Relaxed structures from a DFT study of interstitial O at the coincidence interface of Si-terminated CoSi2(111) with N-terminated wurtzite AlN(000-1)

They can include metastable forms and reference structures, such as a clean host or a free molecule. Learned potentials proposed many of the starting structures, and made any amorphous part.

A periodic cell (Al52Co36N52OSi72), relaxed in r2SCAN with the first 53 atoms held:
213
Lattice="11.2757 0 0 -5.6379 9.765 0 -1.1469 0.1713 22.6088" pbc="T T T"
Co 1.336 0.037 0.411
Co 5.09 0.062 0.425
Co 3.143 3.246 0.444
Co -0.554 3.274 0.433
Co -2.417 6.636 0.377
Co 5.113 6.554 0.401
Co 3.284 9.759 0.373
Co 6.971 3.286 0.582
Si -0.534 5.492 1.172
Si 3.195 5.456 1.185
Si 1.358 8.713 1.197
Si 5.07 2.213 1.343
Si 8.859 2.172 1.307
Si 6.989 5.485 1.274
Si 5.119 8.709 1.316
Si -2.42 8.757 1.317
Si 1.305 2.182 1.351
N 0.176 6.709 19.482
N 4.488 2.232 19.63
N 7.559 2.936 19.614
N -0.649 3.712 19.625
N 2.351 4.533 19.625
N 5.415 5.24 19.62
N -2.798 5.924 19.609
N 3.19 7.514 19.621
N -2.012 8.928 19.637
N 0.988 9.7 19.614
N 9.715 0.719 19.677
N 1.488 1.466 19.693
N -5.023 8.213 19.681
Al 6.229 1.706 20.177
Al 4.09 4 20.186
Al 7.144 4.7 20.184
Al -1.04 5.482 20.207
Al 1.856 6.281 20.202
Al -0.272 8.388 20.196
Al 3.259 0.918 20.273
Al -1.973 2.517 20.271
Al 1.117 3.248 20.291
Al 4.889 6.96 20.266
Al -3.301 7.631 20.295
Al 2.716 9.279 20.291
Al 0.179 0.21 20.4
Si 0.177 4.501 22.486
Si -5.459 7.832 22.547
Si 2.111 7.807 22.468
Si -1.71 7.852 22.473
Si -1.66 1.294 22.553
Si 2.057 1.276 22.568
Si 5.848 1.311 22.583
Si 3.943 4.515 22.59
Si -3.594 4.557 22.588
Co 0.189 6.721 22.59
Si 8.858 0.025 2.741
Si -2.405 6.561 2.732
Si 1.35 6.561 2.716
Si 5.082 6.551 2.744
Si 1.342 0.046 2.789
Si 5.101 0.047 2.769
Si -0.533 3.267 2.77
Si 3.206 3.26 2.801
Si 6.977 3.252 2.834
Co -0.504 5.476 3.433
Co 3.197 5.468 3.453
Co 6.968 5.455 3.482
Co 1.337 8.714 3.479
Co 1.326 2.181 3.624
Co 5.095 2.178 3.619
Co 8.874 2.157 3.567
Co -2.405 8.725 3.562
Co 5.078 8.736 3.57
Si -2.399 4.379 4.166
Si -4.305 7.622 4.152
Si 1.343 4.377 4.306
Si 5.071 4.38 4.278
Si -0.525 7.633 4.305
Si 3.198 7.628 4.317
Si -0.544 1.114 4.421
Si 3.214 1.107 4.424
Si 6.994 1.091 4.382
Si 6.958 5.447 5.719
Si -0.498 5.484 5.732
Si 3.188 5.472 5.75
Si 8.885 2.157 5.829
Si -2.377 8.711 5.848
Si 1.351 8.715 5.805
Si 1.346 2.195 5.899
Si 5.108 2.17 5.874
Si 5.046 8.775 5.86
Co -2.416 4.396 6.402
Co -4.308 7.619 6.368
Co 1.368 4.407 6.642
Co 5.067 4.411 6.606
Co -0.484 7.602 6.639
Co 3.172 7.624 6.629
Co 3.228 1.084 6.77
Co 7.076 1.089 6.818
Co -0.573 1.144 6.923
Si 7.011 3.334 7.095
Si -0.565 3.396 7.128
Si -2.461 6.532 7.147
Si 5.086 6.582 7.08
Si -4.305 9.751 7.236
Si 3.207 3.258 7.28
Si -0.508 9.776 7.296
Si 1.343 6.5 7.502
Si 3.248 9.633 7.603
Si -2.423 4.217 8.704
Si -4.414 7.22 8.668
Si 5.195 3.756 8.783
O -4.485 8.969 8.756
Si 1.465 4.262 8.934
Si -0.652 7.343 8.882
Si 3.249 7.311 8.882
Si 6.978 0.576 9.053
Si -0.782 0.922 9.217
Co 5.096 5.941 9.232
Co 7.139 2.808 9.252
Co -0.516 3.186 9.324
Co 3.401 2.532 9.433
Co -2.565 6.327 9.405
Co -0.94 9.592 9.476
Co 1.525 6.295 10.111
Co 3.089 9.226 10.136
Si 7.011 4.929 10.21
Si -0.743 5.286 10.31
Si 5.464 1.827 10.355
Si 8.946 2.233 10.359
Si 1.208 2.346 10.433
Si 3.572 4.585 10.363
Si 0.675 8.428 10.519
Co -4.955 9.603 10.517
Si 2.944 0.723 10.63
Si 5.019 7.671 10.583
Si -3.054 8.103 10.609
N 6.045 1.783 12.141
N 9.175 2.418 12.146
N 3.967 4.138 12.142
N 7.056 4.801 12.077
N -1.03 5.387 12.136
N 1.083 3.059 12.168
N 1.904 6.223 12.22
N -0.077 8.487 12.214
N 2.77 9.276 12.238
N 4.943 7.112 12.284
N 0.211 0.203 12.401
N 3.2 0.939 12.406
N -3.133 7.765 12.368
Al 7.433 3.009 12.664
Al -0.682 3.604 12.682
Al 5.328 5.323 12.724
Al -2.797 5.943 12.675
Al 9.732 0.668 12.775
Al 4.382 2.339 12.808
Al 2.24 4.492 12.778
Al 0.229 6.696 12.771
Al 3.143 7.525 12.771
Al 1.093 9.84 12.809
Al -4.948 8.271 12.883
Al -1.821 9.002 12.885
Al 1.468 1.397 12.964
N 7.518 2.984 14.588
N -0.687 3.679 14.597
N 5.366 5.244 14.631
N -2.846 5.943 14.6
N 9.725 0.723 14.687
N 4.481 2.275 14.691
N 2.308 4.461 14.67
N 0.161 6.723 14.665
N 3.201 7.494 14.682
N -1.938 8.987 14.742
N 1.042 9.784 14.687
N 1.484 1.461 14.806
N -4.99 8.215 14.754
Al -2.011 2.465 15.226
Al 7.107 4.731 15.216
Al -1.126 5.434 15.202
Al 1.911 6.231 15.23
Al 0.169 0.204 15.316
Al 3.227 0.973 15.315
Al 6.225 1.762 15.258
Al 1.028 3.214 15.296
Al 4.056 4.015 15.27
Al 4.941 6.993 15.265
Al -3.253 7.7 15.264
Al -0.22 8.485 15.274
Al 2.783 9.253 15.26
N -1.992 2.469 17.132
N 7.118 4.718 17.121
N -1.121 5.441 17.089
N 1.924 6.233 17.112
N -0.251 8.479 17.14
N 0.173 0.209 17.205
N 3.216 0.959 17.197
N 6.236 1.731 17.151
N 1.049 3.222 17.178
N 4.076 3.994 17.16
N 4.944 6.985 17.161
N -3.282 7.701 17.159
N 2.774 9.249 17.154
Al 0.177 6.71 17.636
Al 4.499 2.232 17.742
Al 7.556 2.965 17.721
Al -0.685 3.712 17.734
Al 2.336 4.499 17.735
Al 5.392 5.241 17.728
Al -2.833 5.953 17.717
Al 3.205 7.497 17.725
Al -1.991 8.956 17.742
Al 1.035 9.727 17.726
Al 9.718 0.718 17.773
Al 1.474 1.462 17.786
Al -5.019 8.222 17.773

A periodic cell (Al52Co36N52OSi72), relaxed in r2SCAN with the first 53 atoms held:
213
Lattice="11.2757 0 0 -5.6379 9.765 0 -1.1469 0.1713 22.6088" pbc="T T T"
Co 1.336 0.037 0.411
Co 5.09 0.062 0.425
Co 3.143 3.246 0.444
Co -0.554 3.274 0.433
Co -2.417 6.636 0.377
Co 5.113 6.554 0.401
Co 3.284 9.759 0.373
Co 6.971 3.286 0.582
Si -0.534 5.492 1.172
Si 3.195 5.456 1.185
Si 1.358 8.713 1.197
Si 5.07 2.213 1.343
Si 8.859 2.172 1.307
Si 6.989 5.485 1.274
Si 5.119 8.709 1.316
Si -2.42 8.757 1.317
Si 1.305 2.182 1.351
N 0.176 6.709 19.482
N 4.488 2.232 19.63
N 7.559 2.936 19.614
N -0.649 3.712 19.625
N 2.351 4.533 19.625
N 5.415 5.24 19.62
N -2.798 5.924 19.609
N 3.19 7.514 19.621
N -2.012 8.928 19.637
N 0.988 9.7 19.614
N 9.715 0.719 19.677
N 1.488 1.466 19.693
N -5.023 8.213 19.681
Al 6.229 1.706 20.177
Al 4.09 4 20.186
Al 7.144 4.7 20.184
Al -1.04 5.482 20.207
Al 1.856 6.281 20.202
Al -0.272 8.388 20.196
Al 3.259 0.918 20.273
Al -1.973 2.517 20.271
Al 1.117 3.248 20.291
Al 4.889 6.96 20.266
Al -3.301 7.631 20.295
Al 2.716 9.279 20.291
Al 0.179 0.21 20.4
Si 0.177 4.501 22.486
Si -5.459 7.832 22.547
Si 2.111 7.807 22.468
Si -1.71 7.852 22.473
Si -1.66 1.294 22.553
Si 2.057 1.276 22.568
Si 5.848 1.311 22.583
Si 3.943 4.515 22.59
Si -3.594 4.557 22.588
Co 0.189 6.721 22.59
Si 1.344 6.544 2.698
Si 5.093 6.532 2.744
Si -2.421 6.555 2.743
Si -0.524 3.241 2.773
Si 3.208 3.25 2.788
Si 6.968 3.251 2.84
Si -4.3 9.774 2.791
Si -0.554 9.781 2.773
Si 3.241 9.761 2.753
Co -0.503 5.452 3.421
Co 8.874 2.146 3.542
Co 3.184 5.458 3.464
Co 6.968 5.468 3.521
Co 1.343 8.685 3.467
Co 5.074 2.148 3.612
Co 1.357 2.161 3.613
Co -2.433 8.701 3.591
Co 5.099 8.671 3.585
Si -2.397 4.359 4.147
Si 5.074 4.361 4.231
Si 6.99 1.068 4.329
Si 1.34 4.332 4.306
Si -0.538 7.604 4.277
Si 3.212 7.611 4.337
Si -0.529 1.065 4.362
Si -4.309 7.613 4.386
Si 3.205 1.065 4.46
Si -0.51 5.392 5.698
Si 8.892 2.069 5.8
Si 3.177 5.426 5.755
Si 6.933 5.433 5.771
Si 1.351 8.68 5.77
Si 1.37 2.097 5.896
Si 5.093 2.086 5.87
Si -2.449 8.673 5.871
Si 5.099 8.655 5.887
Co -2.407 4.295 6.378
Co 5.044 4.333 6.511
Co -0.51 7.537 6.583
Co -0.514 1.034 6.673
Co 7.051 1.03 6.717
Co 1.345 4.328 6.684
Co 3.157 7.589 6.705
Co -4.312 7.564 6.806
Co 3.198 0.981 6.933
Si -0.578 3.224 7.141
Si 6.997 3.267 7.073
Si -2.405 6.401 7.065
Si 5.024 6.445 7.233
Si 1.308 6.479 7.181
Si 3.233 3.192 7.258
Si -0.474 9.702 7.259
Si 3.321 9.721 7.526
Si -4.368 9.732 7.662
Si 5.208 3.9 8.741
Si -2.429 4.321 8.684
Si -1.132 7.644 8.771
Si -0.516 1.273 8.936
Si 1.763 4.347 8.924
Si 7.115 0.743 8.997
Si 6.429 7.48 8.994
Si 3.017 7.62 8.981
Co -2.917 6.453 9.244
Co 7.167 2.993 9.27
Co -0.355 3.615 9.315
Co 4.672 0.103 9.404
Co 3.508 2.483 9.399
Co 4.675 6.037 9.441
Co 3.523 9.778 9.901
O 1.613 7.71 10.007
Si 6.876 5.039 10.208
Si 9.091 2.379 10.284
Si -1.001 5.621 10.252
Co -4.995 9.664 10.305
Si 5.583 1.93 10.354
Si 1.227 2.502 10.404
Co 2.244 5.884 10.384
Si -3.162 8.231 10.493
Si 0.203 8.434 10.46
Si 2.865 0.772 10.586
Si 3.685 4.31 10.57
Si 4.783 7.951 10.583
N 6.085 1.804 12.132
N 9.212 2.528 12.102
N 7.027 4.881 12.065
N -1.1 5.53 12.094
N 1.088 3.113 12.163
N 4.916 7.208 12.239
N -0.133 8.479 12.197
N 2.789 9.333 12.199
N 0.21 0.259 12.341
N 4.062 4.053 12.307
N 1.922 6.236 12.342
N -3.201 7.834 12.26
N 3.184 0.968 12.367
Al 7.455 3.069 12.625
Al -0.677 3.719 12.624
Al 9.732 0.745 12.721
Al 5.321 5.394 12.742
Al -2.851 6.033 12.678
Al 1.112 9.847 12.745
Al 2.286 4.502 12.805
Al 0.226 6.715 12.807
Al 3.13 7.593 12.806
Al 1.455 1.441 12.942
Al 4.43 2.287 12.865
Al -4.976 8.343 12.863
Al -1.883 9.023 12.862
N 7.52 3.023 14.563
N -0.683 3.743 14.561
N 5.365 5.296 14.643
N -2.861 5.996 14.591
N 1.037 9.797 14.644
N 9.725 0.774 14.659
N 4.495 2.263 14.727
N 2.321 4.472 14.697
N 0.158 6.755 14.681
N 3.208 7.539 14.702
N -4.998 8.258 14.736
N -1.957 9.004 14.719
N 1.48 1.492 14.791
Al 6.246 1.772 15.249
Al -2.003 2.514 15.197
Al 7.103 4.764 15.21
Al -1.137 5.475 15.202
Al 1.921 6.253 15.222
Al 2.784 9.299 15.243
Al 0.158 0.245 15.303
Al 3.215 0.989 15.322
Al 1.024 3.245 15.289
Al 4.068 4.027 15.267
Al 4.942 7.035 15.279
Al -3.272 7.737 15.273
Al -0.229 8.517 15.266
N 6.246 1.742 17.145
N -1.989 2.493 17.115
N 7.119 4.734 17.116
N -1.127 5.461 17.086
N 1.925 6.25 17.11
N -0.256 8.5 17.133
N 2.773 9.274 17.145
N 0.169 0.228 17.197
N 3.21 0.97 17.2
N 1.044 3.238 17.175
N 4.083 4.005 17.161
N 4.946 7.006 17.169
N -3.288 7.72 17.161
Al 0.178 6.727 17.631
Al 4.503 2.241 17.736
Al 7.56 2.979 17.717
Al -0.686 3.729 17.732
Al 2.339 4.512 17.729
Al 5.392 5.256 17.728
Al -2.837 5.968 17.718
Al 3.202 7.516 17.721
Al -1.994 8.97 17.747
Al 1.036 9.741 17.726
Al 9.715 0.739 17.767
Al 1.469 1.478 17.786
Al -5.023 8.243 17.778

A periodic cell (Al52Co36N52OSi72), relaxed in r2SCAN with the first 53 atoms held:
213
Lattice="11.2757 0 0 -5.6379 9.765 0 -1.1469 0.1713 22.6088" pbc="T T T"
Co 1.336 0.037 0.411
Co 5.09 0.062 0.425
Co 3.143 3.246 0.444
Co -0.554 3.274 0.433
Co -2.417 6.636 0.377
Co 5.113 6.554 0.401
Co 3.284 9.759 0.373
Co 6.971 3.286 0.582
Si -0.534 5.492 1.172
Si 3.195 5.456 1.185
Si 1.358 8.713 1.197
Si 5.07 2.213 1.343
Si 8.859 2.172 1.307
Si 6.989 5.485 1.274
Si 5.119 8.709 1.316
Si -2.42 8.757 1.317
Si 1.305 2.182 1.351
N 0.176 6.709 19.482
N 4.488 2.232 19.63
N 7.559 2.936 19.614
N -0.649 3.712 19.625
N 2.351 4.533 19.625
N 5.415 5.24 19.62
N -2.798 5.924 19.609
N 3.19 7.514 19.621
N -2.012 8.928 19.637
N 0.988 9.7 19.614
N 9.715 0.719 19.677
N 1.488 1.466 19.693
N -5.023 8.213 19.681
Al 6.229 1.706 20.177
Al 4.09 4 20.186
Al 7.144 4.7 20.184
Al -1.04 5.482 20.207
Al 1.856 6.281 20.202
Al -0.272 8.388 20.196
Al 3.259 0.918 20.273
Al -1.973 2.517 20.271
Al 1.117 3.248 20.291
Al 4.889 6.96 20.266
Al -3.301 7.631 20.295
Al 2.716 9.279 20.291
Al 0.179 0.21 20.4
Si 0.177 4.501 22.486
Si -5.459 7.832 22.547
Si 2.111 7.807 22.468
Si -1.71 7.852 22.473
Si -1.66 1.294 22.553
Si 2.057 1.276 22.568
Si 5.848 1.311 22.583
Si 3.943 4.515 22.59
Si -3.594 4.557 22.588
Co 0.189 6.721 22.59
Si 8.871 0.037 2.746
Si -2.43 6.582 2.745
Si 1.345 6.564 2.707
Si 1.332 0.055 2.783
Si 5.079 0.061 2.772
Si -0.538 3.273 2.773
Si 3.199 3.269 2.8
Si 6.965 3.283 2.846
Si 5.09 6.57 2.757
Co -0.511 5.478 3.433
Co 3.186 5.473 3.456
Co 6.961 5.493 3.516
Co 1.337 8.726 3.461
Co 1.322 2.197 3.642
Co 5.077 2.189 3.634
Co 8.867 2.175 3.573
Co -2.439 8.752 3.564
Co 5.095 8.751 3.582
Si -2.411 4.393 4.18
Si -0.546 7.656 4.221
Si 1.336 4.384 4.324
Si 5.071 4.402 4.291
Si 3.205 7.646 4.282
Si -4.314 7.665 4.328
Si -0.546 1.128 4.431
Si 6.983 1.11 4.369
Si 3.188 1.127 4.457
Si -0.508 5.514 5.724
Si 8.869 2.178 5.831
Si 3.178 5.501 5.756
Si 6.925 5.537 5.759
Si -2.473 8.781 5.843
Si 1.336 8.752 5.784
Si 1.332 2.178 5.931
Si 5.079 2.176 5.889
Si 5.077 8.814 5.881
Co -2.44 4.45 6.422
Co -0.558 7.685 6.479
Co 5.064 4.442 6.617
Co 3.182 7.665 6.558
Co 1.355 4.441 6.693
Co -4.338 7.72 6.673
Co 7.052 1.112 6.809
Co 3.162 1.085 6.891
Co -0.581 1.158 6.929
Si 7.011 3.348 7.076
Si -0.587 3.412 7.107
Si -2.426 6.582 7.068
Si 5.033 6.615 7.136
Si 3.197 3.293 7.283
Si 1.269 6.624 7.303
Si -0.53 9.782 7.282
Si 3.217 9.644 7.565
Si -4.342 9.783 7.695
Si 5.219 3.68 8.722
Si -2.428 4.114 8.72
Si 3.149 7.285 8.844
Si -0.782 7.39 8.762
Si -4.579 7.531 8.934
Si 6.946 0.518 9.029
Si 1.519 4.035 9.008
Si -0.732 0.782 9.174
Co 7.146 2.738 9.227
Co 5.122 5.857 9.226
Co -0.541 3.067 9.269
Co -2.71 6.253 9.274
Co 3.475 2.416 9.367
Co -1 9.591 9.458
Co 1.12 6.415 9.576
Co 3.063 9.233 10.128
Si 6.983 4.842 10.21
Si -0.831 5.28 10.217
Si 8.944 2.088 10.334
Co -4.865 9.467 10.324
Si 5.49 1.786 10.358
Si 1.127 2.214 10.441
Si 3.762 4.418 10.42
N 2.117 4.953 10.436
Si 0.596 8.38 10.449
Si 4.873 7.653 10.514
Si -2.886 8.102 10.462
Si 2.922 0.696 10.605
N 6.054 1.731 12.136
N 9.177 2.362 12.119
N 7.084 4.758 12.066
N -1.002 5.359 12.084
N 1.042 2.951 12.156
N 4.042 4.07 12.18
N 4.938 7.079 12.237
N -3.101 7.725 12.242
N -0.059 8.437 12.191
N 2.788 9.234 12.234
N 0.233 0.135 12.331
N 3.203 0.9 12.381
Al 2.217 4.465 12.55
O 1.95 6.281 12.647
Al 7.448 2.962 12.655
Al -0.692 3.561 12.652
Al 5.362 5.294 12.73
Al -2.776 5.916 12.652
Al 9.763 0.626 12.754
Al 4.398 2.283 12.83
Al 0.22 6.679 12.777
Al -4.919 8.222 12.821
Al 1.109 9.791 12.79
Al 3.212 7.55 12.86
Al -1.819 8.96 12.853
Al 1.468 1.326 12.964
N 7.526 2.956 14.578
N -0.691 3.661 14.572
N 2.308 4.416 14.577
N 5.378 5.228 14.628
N -2.842 5.925 14.575
N 9.743 0.7 14.671
N 4.491 2.235 14.698
N 0.144 6.703 14.663
N 3.246 7.498 14.732
N -4.968 8.184 14.71
N -1.936 8.957 14.714
N 1.053 9.753 14.675
N 1.489 1.423 14.799
Al -1.998 2.443 15.214
Al 4.039 3.992 15.232
Al 7.115 4.707 15.207
Al -1.126 5.411 15.197
Al 1.924 6.189 15.161
Al 0.18 0.17 15.307
Al 3.23 0.943 15.312
Al 6.235 1.732 15.255
Al 1.043 3.197 15.253
Al 4.973 6.974 15.28
Al -3.244 7.677 15.258
Al -0.218 8.462 15.269
Al 2.795 9.246 15.276
N 6.241 1.718 17.149
N -1.986 2.454 17.124
N 4.075 3.983 17.139
N 7.125 4.704 17.114
N -1.121 5.426 17.084
N 1.928 6.214 17.077
N -0.249 8.468 17.136
N 0.178 0.19 17.198
N 3.22 0.942 17.194
N 1.053 3.209 17.154
N 4.959 6.973 17.168
N -3.277 7.688 17.152
N 2.777 9.243 17.163
Al 0.187 6.695 17.625
Al 4.5 2.223 17.733
Al 7.563 2.952 17.718
Al -0.677 3.698 17.726
Al 2.337 4.488 17.722
Al 5.394 5.224 17.723
Al -2.829 5.94 17.716
Al 3.206 7.48 17.711
Al -1.987 8.944 17.743
Al 1.036 9.717 17.728
Al 9.724 0.707 17.774
Al 1.477 1.453 17.777
Al -5.011 8.21 17.779

A periodic cell (Al52Co36N52Si72), relaxed in r2SCAN with the first 53 atoms held:
212
Lattice="11.2757 0 0 -5.6379 9.765 0 -1.1469 0.1713 22.6088" pbc="T T T"
Co 1.336 0.037 0.411
Co 5.09 0.062 0.425
Co 3.143 3.246 0.444
Co -0.554 3.274 0.433
Co -2.417 6.636 0.377
Co 5.113 6.554 0.401
Co 3.284 9.759 0.373
Co 6.971 3.286 0.582
Si -0.534 5.492 1.172
Si 3.195 5.456 1.185
Si 1.358 8.713 1.197
Si 5.07 2.213 1.343
Si 8.859 2.172 1.307
Si 6.989 5.485 1.274
Si 5.119 8.709 1.316
Si -2.42 8.757 1.317
Si 1.305 2.182 1.351
N 0.176 6.709 19.482
N 4.488 2.232 19.63
N 7.559 2.936 19.614
N -0.649 3.712 19.625
N 2.351 4.533 19.625
N 5.415 5.24 19.62
N -2.798 5.924 19.609
N 3.19 7.514 19.621
N -2.012 8.928 19.637
N 0.988 9.7 19.614
N 9.715 0.719 19.677
N 1.488 1.466 19.693
N -5.023 8.213 19.681
Al 6.229 1.706 20.177
Al 4.09 4 20.186
Al 7.144 4.7 20.184
Al -1.04 5.482 20.207
Al 1.856 6.281 20.202
Al -0.272 8.388 20.196
Al 3.259 0.918 20.273
Al -1.973 2.517 20.271
Al 1.117 3.248 20.291
Al 4.889 6.96 20.266
Al -3.301 7.631 20.295
Al 2.716 9.279 20.291
Al 0.179 0.21 20.4
Si 0.177 4.501 22.486
Si -5.459 7.832 22.547
Si 2.111 7.807 22.468
Si -1.71 7.852 22.473
Si -1.66 1.294 22.553
Si 2.057 1.276 22.568
Si 5.848 1.311 22.583
Si 3.943 4.515 22.59
Si -3.594 4.557 22.588
Co 0.189 6.721 22.59
Si 8.868 0.04 2.747
Si -2.432 6.583 2.747
Si 1.343 6.566 2.709
Si 1.331 0.06 2.785
Si 5.077 0.064 2.773
Si -0.54 3.276 2.774
Si 3.198 3.272 2.801
Si 6.963 3.286 2.847
Si 5.086 6.57 2.759
Co -0.511 5.48 3.438
Co 3.181 5.474 3.463
Co 6.958 5.495 3.517
Co 1.335 8.73 3.461
Co 1.321 2.204 3.647
Co 5.075 2.192 3.636
Co 8.865 2.178 3.575
Co -2.441 8.755 3.565
Co 5.093 8.754 3.579
Si -2.414 4.396 4.186
Si -0.549 7.66 4.223
Si 1.332 4.387 4.337
Si 5.067 4.404 4.298
Si 3.203 7.65 4.282
Si -4.316 7.668 4.326
Si -0.548 1.132 4.431
Si 6.979 1.114 4.372
Si 3.187 1.131 4.46
Si -0.514 5.52 5.731
Si 8.863 2.182 5.833
Si 3.169 5.504 5.768
Si 6.919 5.541 5.762
Si -2.475 8.788 5.845
Si 1.333 8.759 5.785
Si 1.332 2.188 5.938
Si 5.074 2.182 5.895
Si 5.073 8.819 5.877
Co -2.449 4.457 6.43
Co -0.562 7.691 6.48
Co 5.057 4.446 6.626
Co 3.18 7.673 6.556
Co 1.344 4.45 6.725
Co -4.344 7.727 6.665
Co 7.047 1.116 6.815
Co 3.161 1.094 6.893
Co -0.579 1.165 6.919
Si -0.601 3.413 7.103
Si 7.005 3.352 7.083
Si -2.433 6.592 7.07
Si 5.031 6.621 7.138
Si 3.19 3.3 7.299
Si 1.268 6.641 7.306
Si -0.534 9.785 7.29
Si 3.22 9.653 7.566
Si -4.343 9.785 7.685
Si 5.216 3.684 8.736
Si -2.426 4.11 8.729
Si 3.156 7.293 8.838
Si -0.776 7.391 8.763
Si -4.575 7.523 8.927
Si 6.947 0.516 9.04
Si 1.538 4.07 9.074
Si -0.715 0.797 9.161
Co 7.146 2.739 9.231
Co 5.118 5.857 9.228
Co -0.521 3.084 9.267
Co -2.701 6.252 9.275
Co 3.459 2.447 9.392
Co -0.993 9.586 9.469
Co 1.131 6.421 9.582
Co 3.1 9.255 10.116
Si 6.984 4.846 10.213
Si -0.825 5.286 10.223
Si 8.953 2.088 10.332
Co -4.874 9.463 10.329
Si 5.488 1.788 10.365
Si 1.132 2.209 10.453
Si 3.764 4.438 10.453
N 2.123 5.013 10.536
Si 4.874 7.648 10.517
Si -2.887 8.103 10.46
Si 0.596 8.369 10.469
Si 2.933 0.697 10.611
N 6.053 1.734 12.14
N 9.182 2.359 12.116
N 7.089 4.763 12.067
N -0.988 5.355 12.072
N 1.044 2.932 12.161
N 4.036 4.073 12.203
N 4.915 7.072 12.235
N -3.105 7.723 12.236
N -0.047 8.425 12.197
N 2.786 9.232 12.22
N 0.235 0.126 12.332
N 3.209 0.887 12.386
Al -0.684 3.559 12.649
Al 2.186 4.497 12.555
Al -2.756 5.919 12.647
Al 9.765 0.614 12.75
Al 7.453 2.963 12.652
Al 5.362 5.294 12.735
Al 0.371 6.635 12.737
Al 4.394 2.282 12.834
Al 3.138 7.504 12.824
Al -4.928 8.211 12.821
Al 1.109 9.792 12.787
Al -1.808 8.94 12.854
Al 1.473 1.313 12.966
N 7.53 2.955 14.577
N -0.687 3.657 14.568
N 2.31 4.429 14.577
N 5.385 5.226 14.631
N -2.832 5.924 14.57
N 0.17 6.697 14.646
N 9.743 0.692 14.667
N 4.491 2.233 14.702
N 3.228 7.478 14.707
N -4.97 8.178 14.709
N -1.932 8.948 14.714
N 1.055 9.753 14.672
N 1.492 1.419 14.801
Al -1.995 2.439 15.21
Al 1.044 3.195 15.249
Al 4.046 3.992 15.229
Al 7.124 4.706 15.205
Al -1.112 5.413 15.182
Al 1.921 6.185 15.183
Al 0.18 0.166 15.305
Al 3.234 0.936 15.312
Al 6.238 1.731 15.253
Al 4.967 6.97 15.268
Al -3.242 7.672 15.255
Al -0.211 8.453 15.258
Al 2.793 9.238 15.263
N 6.244 1.716 17.148
N -1.983 2.452 17.122
N 4.077 3.981 17.138
N 7.128 4.703 17.113
N -1.117 5.426 17.076
N 1.93 6.213 17.088
N -0.247 8.464 17.129
N 0.179 0.188 17.197
N 3.222 0.939 17.194
N 1.056 3.208 17.151
N 4.956 6.973 17.161
N -3.277 7.686 17.151
N 2.779 9.238 17.154
Al 0.187 6.695 17.625
Al 4.502 2.221 17.732
Al 7.565 2.951 17.717
Al -0.675 3.698 17.723
Al 2.34 4.485 17.724
Al 5.396 5.224 17.72
Al -2.826 5.939 17.713
Al 3.207 7.479 17.715
Al -1.985 8.941 17.741
Al 1.037 9.714 17.724
Al 9.725 0.705 17.771
Al 1.478 1.45 17.775
Al -5.012 8.208 17.777
